Relaxed structures: C2/m CuAl(11-2) on Fm-3m CaO(100)

2 cells of CuAl(11-2) on 9 of CaO(100), with [111] along [011]; the film is strained by +1.0% and −4.8% in the plane and +1.7% along its normal. The learned potential PET-MAD placed the film on the substrate, for up to three pairs of terminations. DFT then relaxed up to 6 Å on each side of the interface, with the rest of the substrate held and the rest of the film rigid, and the same atoms of each slab alone.

The interface (50 Al, 72 Ca, 50 Cu and 72 O atoms), relaxed in r2SCAN+rVV10:
244
Lattice="-10.1675 0 0 -3.3892 -10.1675 0 0 0 44.8" pbc="T T F"
Ca -11.861 -8.476 7.065
Ca -8.472 -8.476 7.065
Ca -5.083 -8.476 7.065
O -10.168 -6.781 7.096
O -6.779 -6.781 7.096
O -3.39 -6.781 7.096
Ca -11.861 -5.087 7.065
Ca -8.472 -5.087 7.065
Ca -5.083 -5.087 7.065
O -10.168 -3.392 7.096
O -6.779 -3.392 7.096
O -3.39 -3.392 7.096
Ca -8.472 -1.698 7.065
Ca -5.083 -1.698 7.065
Ca -1.694 -1.698 7.065
O -6.779 -0.003 7.096
O -3.39 -0.003 7.096
O -0.001 -0.003 7.096
O -11.863 -8.473 9.441
O -8.474 -8.473 9.441
O -5.085 -8.473 9.441
Ca -10.167 -6.779 9.431
Ca -6.778 -6.779 9.431
Ca -3.389 -6.779 9.431
O -8.474 -5.084 9.441
O -5.085 -5.084 9.441
O -1.695 -5.084 9.441
Ca -10.167 -3.39 9.431
Ca -6.778 -3.39 9.431
Ca -3.389 -3.39 9.431
O -8.474 -1.695 9.441
O -5.085 -1.695 9.441
O -1.695 -1.695 9.441
Ca -10.167 -0.001 9.431
Ca -6.778 -0.001 9.431
Ca -3.389 -0.001 9.431
Ca -11.862 -8.473 11.823
Ca -8.473 -8.473 11.823
Ca -5.084 -8.473 11.823
O -10.168 -6.778 11.823
O -6.778 -6.778 11.823
O -3.389 -6.778 11.823
Ca -8.473 -5.084 11.823
Ca -5.084 -5.084 11.823
Ca -1.695 -5.084 11.823
O -10.168 -3.389 11.823
O -6.778 -3.389 11.823
O -3.389 -3.389 11.823
Ca -8.473 -1.695 11.823
Ca -5.084 -1.695 11.823
Ca -1.695 -1.695 11.823
O -6.778 0 11.823
O -3.389 0 11.823
O 0 0 11.823
O -11.862 -8.473 14.219
O -8.473 -8.473 14.219
O -5.084 -8.473 14.219
Ca -10.168 -6.778 14.219
Ca -6.778 -6.778 14.219
Ca -3.389 -6.778 14.219
O -8.473 -5.084 14.219
O -5.084 -5.084 14.219
O -1.695 -5.084 14.219
Ca -10.168 -3.389 14.219
Ca -6.778 -3.389 14.219
Ca -3.389 -3.389 14.219
O -8.473 -1.695 14.219
O -5.084 -1.695 14.219
O -1.695 -1.695 14.219
Ca -6.778 0 14.219
Ca -3.389 0 14.219
Ca 0 0 14.219
Ca -11.862 -8.473 16.616
Ca -8.473 -8.473 16.616
Ca -5.084 -8.473 16.616
O -10.168 -6.778 16.616
O -6.778 -6.778 16.616
O -3.389 -6.778 16.616
Ca -8.473 -5.084 16.616
Ca -5.084 -5.084 16.616
Ca -1.695 -5.084 16.616
O -10.168 -3.389 16.616
O -6.778 -3.389 16.616
O -3.389 -3.389 16.616
Ca -8.473 -1.695 16.616
Ca -5.084 -1.695 16.616
Ca -1.695 -1.695 16.616
O -6.778 0 16.616
O -3.389 0 16.616
O 0 0 16.616
O -11.862 -8.473 19.012
O -8.473 -8.473 19.012
O -5.084 -8.473 19.012
Ca -10.168 -6.778 19.012
Ca -6.778 -6.778 19.012
Ca -3.389 -6.778 19.012
O -8.473 -5.084 19.012
O -5.084 -5.084 19.012
O -1.695 -5.084 19.012
Ca -10.168 -3.389 19.012
Ca -6.778 -3.389 19.012
Ca -3.389 -3.389 19.012
O -8.473 -1.695 19.012
O -5.084 -1.695 19.012
O -1.695 -1.695 19.012
Ca -6.778 0 19.012
Ca -3.389 0 19.012
Ca 0 0 19.012
O -10.167 -10.155 21.375
Ca -11.849 -8.465 21.378
Ca -8.479 -8.485 21.406
Ca -5.087 -8.472 21.393
O -10.169 -6.776 21.408
O -6.766 -6.771 21.426
O -3.409 -6.728 21.439
Ca -8.47 -5.102 21.392
Ca -5.103 -5.097 21.371
Ca -1.693 -5.081 21.427
O -10.196 -3.371 21.422
O -6.761 -3.428 21.407
O -3.389 -3.4 21.432
Ca -8.469 -1.686 21.377
Ca -5.104 -1.684 21.375
Ca -1.68 -1.687 21.381
O -3.365 -0.029 21.412
O -0.019 -0.021 21.393
O -5.08 -8.467 23.634
O -11.846 -8.445 23.628
O -8.46 -5.117 23.65
O -8.486 -1.679 23.646
O -5.123 -1.729 23.604
O -8.447 -8.561 23.738
Ca -6.762 -10.164 23.821
Ca -13.498 -10.089 23.784
Ca -3.378 -6.868 23.849
Ca -10.196 -6.765 23.841
O -1.724 -5.001 23.791
Ca -10.038 -3.406 23.801
Ca -6.864 -3.333 23.829
Ca -3.487 -3.327 23.764
Ca -6.806 -0.053 23.807
Ca -6.816 -6.84 23.862
O -1.615 -1.643 24.096
O -5.116 -5.154 24.21
Cu -8.427 -8.774 25.727
Cu -1.785 -4.485 25.743
Al -5.186 -5.031 26.046
Al -1.674 -1.746 25.954
Cu -10.623 -8.232 26.504
Cu -3.606 -3.078 26.58
Al -12.176 -10.126 26.849
Cu -4.379 -9.515 26.822
Al -8.692 -6.662 26.81
Cu -7.556 -4.352 26.846
Al -2.619 -7.564 26.948
Al -5.827 -2.515 26.932
Cu -3.912 -0.709 26.945
Al -9.994 -3.645 27.186
Al -6.61 -8.546 27.27
Cu -10.956 -5.941 27.326
Al -9.597 -10.097 27.548
Cu -4.691 -7.004 27.658
Cu -7.989 -2.067 27.747
Al -3.095 -5 27.79
Cu -10.296 -1.333 28.131
Cu -6.809 -6.228 28.246
Cu -2.21 -0.39 28.827
Cu -8.982 -5.434 28.903
Al -3.821 -2.452 28.945
Al -10.667 -7.697 28.956
Al -3.64 -9.06 29.17
Al -7.009 -3.954 29.245
Cu -2.735 -6.734 29.447
Cu -6.105 -1.633 29.422
Al -7.709 -9.961 29.525
Al -11.122 -4.878 29.57
Cu -5.963 -8.122 29.697
Cu -9.376 -3.053 29.694
Al -8.454 -0.721 29.834
Al -5.052 -5.789 29.898
Al -8.245 -7.281 30.244
Cu -9.823 -9.435 30.319
Cu -3.064 -4.306 30.327
Al -1.458 -2.171 30.26
Cu -12.045 -8.639 30.877
Cu -5.252 -3.509 30.896
Al -5.619 -9.925 31.421
Cu -4.051 -7.79 31.394
Al -9.008 -4.841 31.421
Cu -7.44 -2.706 31.394
Al -12.236 -6.301 31.808
Al -5.457 -1.218 31.808
Cu -7.901 -9.024 31.965
Cu -11.29 -3.941 31.965
Al -6.151 -7.206 32.135
Al -9.54 -2.122 32.135
Cu -4.403 -5.388 32.301
Cu -7.792 -0.304 32.301
Al -10.236 -8.111 32.463
Al -3.458 -3.027 32.463
Al -3.293 -9.567 32.846
Al -6.682 -4.483 32.846
Cu -8.251 -6.625 32.87
Cu -1.473 -1.541 32.87
Cu -10.433 -5.807 33.389
Cu -3.655 -0.724 33.389
Cu -9.248 -10.078 33.909
Cu -2.47 -4.994 33.909
Al -4.025 -7.128 34.004
Al -7.414 -2.045 34.004
Al -7.252 -8.625 34.399
Al -10.642 -3.542 34.399
Cu -6.32 -6.251 34.491
Cu -9.709 -1.167 34.491
Al -11.342 -9.498 34.686
Al -4.564 -4.414 34.686
Cu -9.572 -7.692 34.842
Cu -2.794 -2.608 34.842
Al -8.677 -5.357 35.055
Al -1.898 -0.273 35.055
Al -11.818 -6.77 35.349
Al -5.04 -1.686 35.349
Cu -3.288 -8.946 35.386
Cu -6.678 -3.863 35.386
Cu -5.43 -8.073 35.995
Cu -8.819 -2.989 35.995
Cu -7.628 -7.278 36.464
Cu -0.849 -2.194 36.464
Al -9.371 -9.482 36.551
Al -2.593 -4.398 36.551
Al -5.614 -5.77 36.955
Al -9.004 -0.686 36.955
Cu -11.534 -8.523 37.078
Cu -4.756 -3.44 37.078
Cu -4.531 -10.032 37.373
Cu -7.92 -4.949 37.373
Al -6.886 -9.371 37.536
Al -3.618 -7.601 37.533
Al -9.655 -6.898 37.493
Al -10.275 -4.287 37.536
Al -7.007 -2.518 37.533
Al -2.877 -1.814 37.493
Cu -11.857 -6.174 37.814
Cu -5.079 -1.09 37.814

The strained slab of C2/m CuAl(11-2) alone (50 Al and 50 Cu atoms), relaxed in r2SCAN+rVV10:
100
Lattice="-10.1675 0 0 -3.3892 -10.1675 0 0 0 25.6" pbc="T T F"
Cu -8.46 -9.067 6.84
Cu -1.681 -3.982 6.84
Cu -10.611 -8.2 7.306
Cu -3.832 -3.116 7.307
Al -12.188 -10.16 7.466
Al -8.621 -6.711 7.481
Al -5.41 -5.076 7.467
Al -1.843 -1.626 7.48
Al -2.635 -7.501 7.585
Al -6.025 -2.417 7.585
Cu -4.304 -9.434 7.761
Cu -7.694 -4.351 7.762
Cu -10.914 -5.858 8.038
Cu -4.137 -0.775 8.039
Al -6.555 -8.584 8.171
Al -9.945 -3.499 8.171
Al -9.814 -10.07 8.631
Al -3.035 -4.987 8.631
Cu -4.624 -7.083 8.682
Cu -8.014 -2 8.682
Cu -6.839 -6.288 9.159
Cu -10.228 -1.204 9.159
Cu -9.001 -5.466 9.733
Cu -2.223 -0.383 9.734
Al -10.633 -7.618 9.768
Al -3.855 -2.535 9.769
Al -3.616 -9.035 10.099
Al -7.005 -3.951 10.099
Cu -2.703 -6.724 10.334
Cu -6.092 -1.64 10.334
Al -7.727 -9.965 10.432
Al -11.117 -4.881 10.432
Cu -5.977 -8.133 10.635
Cu -9.366 -3.05 10.635
Al -5.037 -5.78 10.786
Al -8.426 -0.696 10.786
Cu -9.827 -9.383 11.22
Al -8.262 -7.264 11.157
Cu -3.048 -4.3 11.22
Al -1.484 -2.18 11.157
Cu -12.027 -8.595 11.776
Cu -5.248 -3.511 11.776
Al -5.614 -9.913 12.324
Cu -4.045 -7.778 12.297
Al -9.003 -4.829 12.324
Cu -7.434 -2.694 12.297
Al -12.23 -6.289 12.711
Al -5.452 -1.205 12.711
Cu -7.895 -9.012 12.868
Cu -11.284 -3.928 12.868
Al -6.145 -7.194 13.038
Al -9.534 -2.11 13.038
Cu -4.397 -5.375 13.204
Cu -7.786 -0.292 13.204
Al -10.231 -8.098 13.366
Al -3.452 -3.014 13.366
Al -3.287 -9.555 13.749
Al -6.676 -4.471 13.749
Cu -8.246 -6.613 13.773
Cu -1.468 -1.529 13.773
Cu -10.428 -5.795 14.292
Cu -3.649 -0.711 14.292
Cu -9.242 -10.066 14.812
Cu -2.464 -4.982 14.812
Al -4.02 -7.116 14.908
Al -7.409 -2.032 14.908
Al -7.247 -8.613 15.302
Al -10.636 -3.529 15.302
Cu -6.314 -6.239 15.394
Cu -9.703 -1.155 15.394
Al -11.337 -9.486 15.589
Al -4.558 -4.402 15.589
Cu -9.566 -7.68 15.745
Cu -2.788 -2.596 15.745
Al -8.671 -5.345 15.957
Al -1.893 -0.261 15.957
Cu -3.283 -8.934 16.289
Al -11.813 -6.757 16.252
Cu -6.672 -3.85 16.289
Al -5.034 -1.673 16.252
Cu -5.424 -8.06 16.898
Cu -8.813 -2.977 16.898
Cu -7.622 -7.266 17.367
Cu -0.844 -2.182 17.367
Al -9.366 -9.47 17.454
Al -2.587 -4.386 17.454
Al -5.609 -5.758 17.858
Al -8.998 -0.674 17.858
Cu -11.529 -8.511 17.981
Cu -4.751 -3.427 17.981
Cu -4.525 -10.02 18.276
Cu -7.914 -4.936 18.276
Al -6.88 -9.359 18.439
Al -3.612 -7.589 18.436
Al -9.65 -6.886 18.396
Al -10.27 -4.275 18.439
Al -7.002 -2.505 18.436
Al -2.871 -1.802 18.396
Cu -11.852 -6.162 18.717
Cu -5.073 -1.078 18.717

The interface (50 Al, 72 Ca, 50 Cu and 72 O atoms), relaxed in r2SCAN+rVV10:
244
Lattice="-10.1675 0 0 -3.3892 -10.1675 0 0 0 44.8" pbc="T T F"
Ca -11.861 -8.476 7.14
Ca -8.472 -8.476 7.14
Ca -5.083 -8.476 7.14
Ca -11.861 -5.087 7.14
Ca -8.472 -5.087 7.14
Ca -5.083 -5.087 7.14
Ca -8.472 -1.698 7.14
Ca -5.083 -1.698 7.14
Ca -1.694 -1.698 7.14
O -10.168 -6.781 7.171
O -6.779 -6.781 7.171
O -3.39 -6.781 7.171
O -10.168 -3.392 7.171
O -6.779 -3.392 7.171
O -3.39 -3.392 7.171
O -6.779 -0.003 7.171
O -3.39 -0.003 7.171
O -0.001 -0.003 7.171
O -11.863 -8.473 9.516
O -8.474 -8.473 9.516
O -5.085 -8.473 9.516
Ca -10.167 -6.779 9.506
Ca -6.778 -6.779 9.506
Ca -3.389 -6.779 9.506
O -8.474 -5.084 9.516
O -5.085 -5.084 9.516
O -1.695 -5.084 9.516
Ca -10.167 -3.39 9.506
Ca -6.778 -3.39 9.506
Ca -3.389 -3.39 9.506
O -8.474 -1.695 9.516
O -5.085 -1.695 9.516
O -1.695 -1.695 9.516
Ca -10.167 -0.001 9.506
Ca -6.778 -0.001 9.506
Ca -3.389 -0.001 9.506
Ca -11.862 -8.473 11.898
Ca -8.473 -8.473 11.898
Ca -5.084 -8.473 11.898
O -10.168 -6.778 11.898
O -6.778 -6.778 11.898
O -3.389 -6.778 11.898
Ca -8.473 -5.084 11.898
Ca -5.084 -5.084 11.898
Ca -1.695 -5.084 11.898
O -10.168 -3.389 11.898
O -6.778 -3.389 11.898
O -3.389 -3.389 11.898
Ca -8.473 -1.695 11.898
Ca -5.084 -1.695 11.898
Ca -1.695 -1.695 11.898
O -6.778 0 11.898
O -3.389 0 11.898
O 0 0 11.898
O -11.862 -8.473 14.294
O -8.473 -8.473 14.294
O -5.084 -8.473 14.294
Ca -10.168 -6.778 14.294
Ca -6.778 -6.778 14.294
Ca -3.389 -6.778 14.294
O -8.473 -5.084 14.294
O -5.084 -5.084 14.294
O -1.695 -5.084 14.294
Ca -10.168 -3.389 14.294
Ca -6.778 -3.389 14.294
Ca -3.389 -3.389 14.294
O -8.473 -1.695 14.294
O -5.084 -1.695 14.294
O -1.695 -1.695 14.294
Ca -6.778 0 14.294
Ca -3.389 0 14.294
Ca 0 0 14.294
Ca -11.862 -8.473 16.691
Ca -8.473 -8.473 16.691
Ca -5.084 -8.473 16.691
O -10.168 -6.778 16.691
O -6.778 -6.778 16.691
O -3.389 -6.778 16.691
Ca -8.473 -5.084 16.691
Ca -5.084 -5.084 16.691
Ca -1.695 -5.084 16.691
O -10.168 -3.389 16.691
O -6.778 -3.389 16.691
O -3.389 -3.389 16.691
Ca -8.473 -1.695 16.691
Ca -5.084 -1.695 16.691
Ca -1.695 -1.695 16.691
O -6.778 0 16.691
O -3.389 0 16.691
O 0 0 16.691
O -11.862 -8.473 19.087
O -8.473 -8.473 19.087
O -5.084 -8.473 19.087
Ca -10.168 -6.778 19.087
Ca -6.778 -6.778 19.087
Ca -3.389 -6.778 19.087
O -8.473 -5.084 19.087
O -5.084 -5.084 19.087
O -1.695 -5.084 19.087
Ca -10.168 -3.389 19.087
Ca -6.778 -3.389 19.087
Ca -3.389 -3.389 19.087
O -8.473 -1.695 19.087
O -5.084 -1.695 19.087
O -1.695 -1.695 19.087
Ca -6.778 0 19.087
Ca -3.389 0 19.087
Ca 0 0 19.087
O -6.781 -6.771 21.446
Ca -8.47 -5.055 21.438
Ca -5.076 -1.71 21.435
O -3.387 -10.156 21.537
O -10.185 -10.122 21.495
Ca -11.877 -8.462 21.476
Ca -8.46 -8.456 21.473
Ca -5.093 -8.475 21.47
O -10.18 -6.808 21.49
O -3.384 -6.814 21.513
Ca -5.071 -5.067 21.452
Ca -1.703 -5.086 21.464
O -10.152 -3.375 21.479
O -6.788 -3.372 21.46
O -3.379 -3.384 21.456
Ca -8.472 -1.69 21.488
Ca -1.691 -1.722 21.487
O -3.381 -0.007 21.494
O -5.08 -5.057 23.743
O -1.722 -5.11 23.709
O -8.438 -5.045 23.725
O -5.088 -1.679 23.678
Ca -10.057 -10.159 23.819
O -5.144 -8.476 23.768
Ca -6.781 -6.651 23.769
O -8.463 -1.606 23.831
O -8.463 -8.418 23.852
Ca -10.164 -6.675 23.878
Ca -10.116 -3.485 23.901
Ca -6.732 -3.365 23.907
Ca -3.403 -3.438 23.884
O -1.637 -1.815 23.869
Ca -3.466 -0.094 23.903
Ca -0.093 -0.03 23.919
Ca -3.438 -6.683 23.974
O -11.865 -8.524 24.198
Cu -5.611 -8.464 25.637
Cu -8.309 -1.29 25.744
Cu -8.263 -7.906 25.877
Cu -1.472 -2.197 25.882
Al -11.821 -8.636 26.049
Al -8.309 -5.358 26.642
Cu -10.25 -6.748 26.726
Cu -3.667 -1.716 26.716
Al -5.188 -3.668 26.956
Al -5.887 -1.074 26.973
Cu -7.528 -3.084 27.096
Al -1.666 -0.177 27.075
Cu -3.87 -8.037 27.155
Al -2.258 -6.173 27.191
Cu -10.588 -4.389 27.248
Cu -7.375 -9.554 27.411
Al -6.389 -7.201 27.495
Al -9.837 -2.075 27.556
Al -2.652 -3.54 27.812
Al -9.662 -8.642 27.938
Cu -7.884 -0.451 27.944
Cu -4.379 -5.696 28.035
Cu -6.635 -4.938 28.516
Cu -13.42 -9.947 28.645
Al -10.364 -6.159 29.141
Cu -8.783 -4.06 29.073
Al -3.675 -1.151 29.127
Cu -5.399 -9.088 29.161
Al -6.798 -2.535 29.41
Al -3.399 -7.611 29.514
Cu -5.929 -0.214 29.641
Cu -2.481 -5.278 29.675
Al -7.545 -8.547 29.762
Al -10.887 -3.479 29.791
Cu -5.773 -6.72 29.983
Cu -9.14 -1.639 29.987
Al -4.824 -4.37 30.135
Al -11.594 -9.44 30.157
Al -8.045 -5.836 30.537
Al -1.296 -0.78 30.526
Cu -9.614 -7.969 30.598
Cu -2.83 -2.894 30.567
Cu -11.796 -7.157 31.133
Cu -5.036 -2.093 31.098
Al -5.393 -8.497 31.679
Cu -3.825 -6.362 31.652
Al -8.782 -3.414 31.679
Cu -7.214 -1.278 31.652
Al -8.621 -9.957 32.066
Al -1.842 -4.873 32.066
Cu -7.675 -7.596 32.223
Cu -0.896 -2.513 32.223
Al -5.925 -5.778 32.392
Al -9.314 -0.695 32.392
Cu -10.955 -9.043 32.558
Cu -4.177 -3.96 32.558
Al -10.01 -6.683 32.721
Al -3.232 -1.599 32.721
Al -3.088 -8.129 33.093
Cu -8.031 -5.198 33.128
Al -6.477 -3.045 33.093
Cu -1.253 -0.115 33.128
Cu -6.826 -9.459 33.619
Cu -10.215 -4.375 33.619
Cu -9.034 -8.633 34.161
Cu -2.255 -3.55 34.161
Al -3.729 -5.677 34.309
Al -7.118 -0.593 34.309
Cu -12.853 -9.907 34.718
Al -7.045 -7.183 34.656
Cu -6.075 -4.823 34.718
Al -10.435 -2.099 34.656
Al -11.146 -8.007 34.897
Al -4.368 -2.924 34.897
Cu -9.354 -6.285 35.135
Cu -2.575 -1.201 35.135
Al -5.096 -9.023 35.301
Al -8.485 -3.939 35.301
Al -8.01 -10.158 35.748
Cu -3.103 -7.589 35.667
Al -11.399 -5.074 35.748
Cu -6.492 -2.505 35.667
Cu -5.206 -6.62 36.236
Cu -8.595 -1.536 36.236
Cu -7.397 -5.789 36.72
Cu -0.619 -0.706 36.72
Al -9.278 -8.15 36.922
Al -2.499 -3.067 36.922
Al -12.181 -9.373 37.209
Cu -11.341 -7.008 37.245
Al -5.403 -4.29 37.209
Cu -4.563 -1.924 37.245
Al -6.751 -8.006 37.548
Al -3.261 -5.851 37.468
Al -10.14 -2.922 37.548
Al -6.65 -0.767 37.468
Cu -4.366 -8.601 37.648
Cu -7.755 -3.517 37.648
Al -9.505 -5.463 37.747
Al -2.726 -0.379 37.747

The strained slab of C2/m CuAl(11-2) alone (50 Al and 50 Cu atoms), relaxed in r2SCAN+rVV10:
100
Lattice="-10.1675 0 0 -3.3892 -10.1675 0 0 0 25.6" pbc="T T F"
Cu -5.98 -8.513 6.733
Cu -9.369 -3.429 6.733
Cu -8.234 -7.647 7.248
Cu -1.456 -2.563 7.248
Cu -10.381 -6.761 7.745
Cu -3.603 -1.677 7.745
Al -11.973 -8.721 7.879
Al -8.351 -5.297 7.889
Al -5.195 -3.637 7.879
Al -1.573 -0.213 7.889
Al -2.424 -6.073 8.031
Al -5.813 -0.99 8.031
Cu -4.085 -7.981 8.142
Cu -7.475 -2.897 8.142
Cu -7.354 -9.522 8.507
Cu -10.743 -4.438 8.507
Al -6.362 -7.097 8.666
Al -9.751 -2.013 8.666
Al -9.614 -8.619 9.079
Cu -4.407 -5.62 9.13
Al -2.836 -3.535 9.079
Cu -7.796 -0.536 9.13
Cu -13.403 -9.912 9.618
Cu -6.625 -4.828 9.618
Cu -5.403 -9.101 10.169
Al -10.41 -6.184 10.199
Cu -8.792 -4.017 10.169
Al -3.632 -1.101 10.199
Al -3.411 -7.58 10.519
Al -6.8 -2.497 10.519
Cu -2.487 -5.274 10.78
Cu -5.876 -0.191 10.78
Al -7.513 -8.522 10.885
Al -10.902 -3.438 10.885
Cu -5.761 -6.679 11.1
Cu -9.15 -1.595 11.1
Al -11.598 -9.407 11.234
Al -4.82 -4.324 11.234
Al -8.054 -5.807 11.616
Al -1.275 -0.723 11.616
Cu -9.607 -7.938 11.686
Cu -2.828 -2.854 11.686
Cu -11.81 -7.143 12.208
Cu -5.032 -2.059 12.208
Cu -3.822 -6.327 12.746
Cu -7.212 -1.243 12.746
Al -5.391 -8.462 12.773
Al -8.78 -3.378 12.773
Al -8.618 -9.922 13.16
Al -1.84 -4.838 13.16
Cu -7.672 -7.561 13.317
Cu -0.894 -2.477 13.317
Al -5.922 -5.743 13.487
Al -9.312 -0.659 13.487
Cu -10.953 -9.008 13.652
Cu -4.175 -3.925 13.652
Al -10.008 -6.647 13.815
Al -3.229 -1.564 13.815
Al -3.086 -8.093 14.187
Cu -8.029 -5.163 14.222
Al -6.475 -3.01 14.187
Cu -1.251 -0.08 14.222
Cu -6.824 -9.423 14.713
Cu -10.213 -4.34 14.713
Cu -9.031 -8.598 15.255
Cu -2.253 -3.515 15.255
Al -3.727 -5.642 15.403
Al -7.116 -0.558 15.403
Al -7.043 -7.147 15.75
Al -10.432 -2.064 15.75
Cu -12.851 -9.872 15.812
Cu -6.073 -4.788 15.812
Al -11.144 -7.972 15.991
Al -4.365 -2.888 15.991
Cu -9.351 -6.25 16.229
Cu -2.573 -1.166 16.229
Al -5.094 -8.988 16.395
Al -8.483 -3.904 16.395
Al -8.008 -10.123 16.842
Cu -3.1 -7.554 16.761
Al -11.397 -5.039 16.842
Cu -6.489 -2.47 16.761
Cu -5.204 -6.585 17.33
Cu -8.593 -1.501 17.33
Cu -7.395 -5.754 17.814
Cu -0.616 -0.67 17.814
Al -9.275 -8.115 18.016
Al -2.497 -3.031 18.016
Al -12.178 -9.338 18.303
Cu -11.339 -6.973 18.339
Al -5.4 -4.255 18.303
Cu -4.561 -1.889 18.339
Al -6.748 -7.971 18.642
Al -3.258 -5.815 18.562
Al -10.137 -2.887 18.642
Al -6.647 -0.732 18.562
Cu -4.364 -8.566 18.742
Cu -7.753 -3.482 18.742
Al -9.502 -5.428 18.841
Al -2.724 -0.344 18.841
